Relaxed surfaces of Tl2Cu2ZrTe4 (C2/m)

Miller indices refer to the conventional cell with roughly a = 15.6 Å, b = 4.0 Å, c = 8.2 Å, beta = 111.4°. A slab's termination, or an adsorbate's site, needn't be the most stable one. Unless it was free, the lattice is the bulk crystal's, which may come from another functional.

A (20-1) slab (4 Cu, 8 Te, 4 Tl and 2 Zr atoms), relaxed in r2SCAN+rVV10 with the first 8 atoms held:
18
Lattice="4.1202 0 0 2.0601 9.2267 0 0 0 26.4657" pbc="T T F"
Te 2.06 6.615 11.328
Te 2.06 1.054 11.768
Tl 4.12 4.033 11.907
Cu 4.12 7.762 12.489
Cu 2.06 6.696 13.977
Tl 4.12 1.198 14.559
Te 2.06 4.177 14.697
Te 4.12 7.843 15.138
Tl 2.06 5.525 8.097
Te 4.12 8.455 8.087
Te 4.12 3.018 8.69
Cu 2.06 1.629 9.123
Zr 2.06 9.174 10.004
Zr 4.12 5.284 16.462
Cu 2.06 3.602 17.342
Te 4.12 2.213 17.776
Te 2.06 6.003 18.379
Tl 4.12 8.933 18.369

A (40-3) slab (10 Cu, 20 Te, 10 Tl and 5 Zr atoms), relaxed in r2SCAN+rVV10 with the first 19 atoms held:
45
Lattice="4.1202 0 0 2.0601 23.3642 0 0 0 29.2232" pbc="T T F"
Zr 4.12 17.73 12.054
Tl 2.06 12.21 12.452
Te 2.06 2.71 12.615
Cu 2.06 5.33 12.621
Te 4.12 14.851 12.611
Cu 2.06 15.631 14.045
Te 4.12 6.11 14.055
Te 2.06 18.251 14.05
Tl 2.06 8.751 14.214
Zr 4.12 3.231 14.612
Tl 4.12 21.075 15.009
Te 4.12 0.352 15.168
Te 4.12 11.575 15.173
Cu 4.12 14.195 15.179
Cu 2.06 1.132 16.602
Te 2.06 3.752 16.608
Te 2.06 14.975 16.612
Tl 4.12 17.616 16.771
Zr 2.06 12.096 17.169
Te 4.12 8.692 7.527
Cu 4.12 10.713 9.136
Te 2.06 12.163 9.171
Tl 4.12 14.73 9.201
Zr 2.06 8.851 9.496
Tl 4.12 3.541 10.04
Te 2.06 5.995 10.021
Te 2.06 17.505 10.011
Cu 4.12 6.736 11.475
Te 4.12 20.95 11.499
Te 4.12 9.364 11.559
Cu 2.06 19.528 11.68
Tl 4.12 0.013 11.766
Tl 4.12 6.449 17.457
Cu 4.12 10.299 17.543
Te 2.06 8.876 17.725
Te 2.06 20.462 17.664
Cu 2.06 23.09 17.749
Te 2.06 0.467 19.202
Tl 4.12 2.921 19.183
Te 4.12 12.321 19.212
Zr 4.12 20.975 19.727
Tl 2.06 15.097 20.022
Te 4.12 17.663 20.053
Cu 2.06 19.113 20.087
Te 2.06 21.134 21.696
